Relaxed structures from a DFT study of these cases:
- a (111) superlattice of perovskite SrTiO3 and BaTiO3; 3 and 1 cation planes in turn, stress-free
- perovskite BaTiO3; stress-free

They can include metastable forms, forms that only their symmetry keeps from distorting, and reference structures, such as a clean host or a free molecule. Many lattices were held, and may come from another functional. Learned potentials proposed many of the starting structures, and made any amorphous part.

A crystal, started in the perovskite structure (2 Ba, 24 O, 6 Sr and 8 Ti atoms), relaxed in PBEsol with the lattice free:
40
Lattice="3.9198 -3.9239 0.005 3.9147 3.9088 7.8335 -3.9099 -3.924 7.8387" pbc="T T T"
O 1.969 -1.951 0.06
O 1.958 -3.938 2.025
O -0.006 -1.952 2.035
O 3.903 -2.004 2.016
Ti 1.896 -1.903 1.958
O 1.962 -0.023 2.03
Sr 3.856 -3.886 3.919
Sr 3.85 0.031 3.913
O 1.974 -5.875 3.982
O 1.947 -2.005 3.971
O 5.842 -2.002 3.967
Ti 1.901 -5.827 5.88
O -1.957 -3.938 5.941
O -0.012 -2.004 5.933
O 3.899 -2.003 5.91
Ti 1.88 -1.926 5.858
Ti 5.795 -1.931 5.859
O 1.912 -0.033 5.895
O 5.867 -0.032 5.936
O 3.902 1.935 5.92
O -0.001 -5.876 5.956
O 1.967 -3.947 5.952
Sr -0.059 -3.886 7.836
Sr 3.855 -3.893 7.835
Sr 7.772 0.031 7.837
O -1.968 -2.005 7.888
O 1.927 -2.002 7.884
O 5.855 -1.99 7.892
Ba 3.87 0.01 7.852
Ti 1.885 -5.85 9.78
O 1.917 -3.957 9.817
O -0.016 -2.003 9.827
O 3.907 -1.989 9.842
Ti 1.881 -1.931 9.776
Ti 5.814 -1.917 9.794
O 1.953 -0.032 9.853
Ba 3.875 -3.914 11.774
O 1.94 -1.99 11.809
Sr 3.857 0.031 11.754
Ti 1.899 -1.917 13.711

A crystal, started in the perovskite structure (2 Ba, 24 O, 6 Sr and 8 Ti atoms), relaxed in r2SCAN+rVV10 with the lattice free:
40
Lattice="3.9257 -3.9293 0.0039 3.9205 3.9162 7.8462 -3.9182 -3.9296 7.8517" pbc="T T T"
O 1.971 -1.954 0.059
O 1.963 -3.942 2.032
O -0.007 -1.953 2.035
O 3.907 -1.994 2.015
Ti 1.903 -1.909 1.964
O 1.953 -0.02 2.019
Sr 3.869 -3.9 3.932
Sr 3.862 0.023 3.925
O 1.975 -5.883 3.987
O 1.945 -1.993 3.976
O 5.846 -2.008 3.971
Ti 1.907 -5.839 5.892
O 1.956 -3.95 5.947
O -0.015 -1.994 5.939
O 3.903 -2.007 5.913
Ti 1.885 -1.932 5.87
Ti 5.806 -1.937 5.87
O 1.913 -0.031 5.905
O 5.866 -0.03 5.934
O 3.907 1.947 5.928
O -0.004 -5.882 5.963
O -1.959 -3.942 5.956
Sr -0.053 -3.9 7.856
Sr 3.866 -3.906 7.853
O -1.977 -1.993 7.9
O 1.924 -2.008 7.895
O 5.861 -1.982 7.904
Ba 3.877 0.009 7.866
Sr 7.791 0.024 7.855
Ti 1.888 -5.862 9.798
O 1.917 -3.961 9.833
O -0.019 -2.007 9.837
Ti 1.884 -1.937 9.794
Ti 5.826 -1.921 9.813
O 3.911 -1.982 9.856
O 1.944 -0.03 9.858
Ba 3.881 -3.92 11.794
O 1.939 -1.982 11.827
Sr 3.869 0.024 11.779
Ti 1.904 -1.921 13.737

A crystal, started in the perovskite structure (2 Ba, 24 O, 6 Sr and 8 Ti atoms), relaxed in LDA with the lattice free:
40
Lattice="3.8807 -3.8819 -0.0003 3.8715 3.8732 7.7497 -3.882 -3.8826 7.7595" pbc="T T T"
Sr 3.863 -3.854 0.019
O 1.862 -1.853 0.044
O 1.97 -3.881 1.93
Ti 1.93 -1.902 1.957
O -0.04 -1.978 2.054
O 1.835 -0.009 2.06
O 1.861 -5.735 3.924
Sr -0.019 -3.855 3.899
Sr 3.855 -3.86 3.892
O 1.944 -2.037 3.914
O 5.695 -1.905 3.905
Sr 3.852 0.016 3.886
Ti 1.929 -5.784 5.837
O -1.911 -3.882 5.81
O -0.048 -1.895 5.801
Ti 1.913 -1.926 5.815
Ti 5.789 -1.925 5.814
O 1.922 -0.019 5.759
O 3.828 1.952 5.823
O -0.041 -5.86 5.934
O 1.835 -3.891 5.939
O 3.825 -2.03 5.882
O 5.753 -0.013 5.883
Sr -0.026 -3.861 7.772
Sr 3.851 -3.866 7.765
O -1.938 -2.037 7.794
O 1.814 -1.905 7.785
Ba 3.844 0.007 7.774
O 1.904 1.89 7.789
O 1.922 -3.901 9.639
O -0.048 -5.777 9.68
Ti 1.912 -5.808 9.695
Ti 1.908 -1.925 9.694
O 3.827 -1.93 9.703
Ti 5.806 -1.91 9.71
O -0.056 -2.031 9.762
O 1.871 -0.014 9.763
Ba 3.843 -3.875 11.654
O 1.904 -1.992 11.669
Ti 1.925 -1.91 13.59
